Relaxed crystal structures

Tl2MnTe2 (Ibam), relaxed in r2SCAN+rVV10:
{"group": "Ibam", "cell": {"a": 7.155, "b": 13.811, "c": 6.72}, "sites": [["Tl", "8j", 0.174, 0.3589, 0], ["Mn", "4a", 0, 0, 0.25], ["Te", "8j", 0.2056, 0.1133, 0]]}

K2CoTe2 (Ibam), relaxed in r2SCAN+rVV10:
{"group": "Ibam", "cell": {"a": 7.217, "b": 13.939, "c": 6.761}, "sites": [["K", "8j", 0.178, 0.3575, 0], ["Co", "4a", 0, 0, 0.25], ["Te", "8j", 0.1892, 0.1053, 0]]}

Na2MnTe2 (Ibam), relaxed in r2SCAN+rVV10:
{"group": "Ibam", "cell": {"a": 7.111, "b": 12.73, "c": 6.343}, "sites": [["Na", "8j", 0.1639, 0.3642, 0], ["Mn", "4a", 0, 0, 0.25], ["Te", "8j", 0.2218, 0.1196, 0]]}

Na2MnTe2 (Ibam), relaxed in HSE06:
{"group": "Ibam", "cell": {"a": 7.319, "b": 12.714, "c": 6.475}, "sites": [["Na", "8j", 0.1555, 0.3639, 0], ["Mn", "4a", 0, 0, 0.25], ["Te", "8j", 0.2223, 0.1182, 0]]}

Li2MnTe2 (Ibam), relaxed in r2SCAN+rVV10:
{"group": "Ibam", "cell": {"a": 6.845, "b": 11.522, "c": 6.059}, "sites": [["Li", "8j", 0.1516, 0.3752, 0], ["Mn", "4a", 0, 0, 0.25], ["Te", "8j", 0.2407, 0.1292, 0]]}

Ag2MnTe2 (Ibam), relaxed in r2SCAN+rVV10:
{"group": "Ibam", "cell": {"a": 6.745, "b": 11.518, "c": 6.003}, "sites": [["Ag", "8j", 0.1399, 0.3974, 0], ["Mn", "4a", 0, 0, 0.25], ["Te", "8j", 0.2257, 0.142, 0]]}

Na2CrTe2 (C2/m), relaxed in r2SCAN+rVV10:
{"group": "C2/m", "cell": {"a": 14.111, "b": 6.243, "c": 7.298, "beta": 117.64}, "sites": [["Na", "4i", 0.1331, 0, 0.4623], ["Na", "4i", 0.3617, 0, 0.2168], ["Cr", "4g", 0, 0.2575, 0], ["Te", "4i", 0.1171, 0, 0.8897], ["Te", "4i", 0.3828, 0, 0.6586]]}
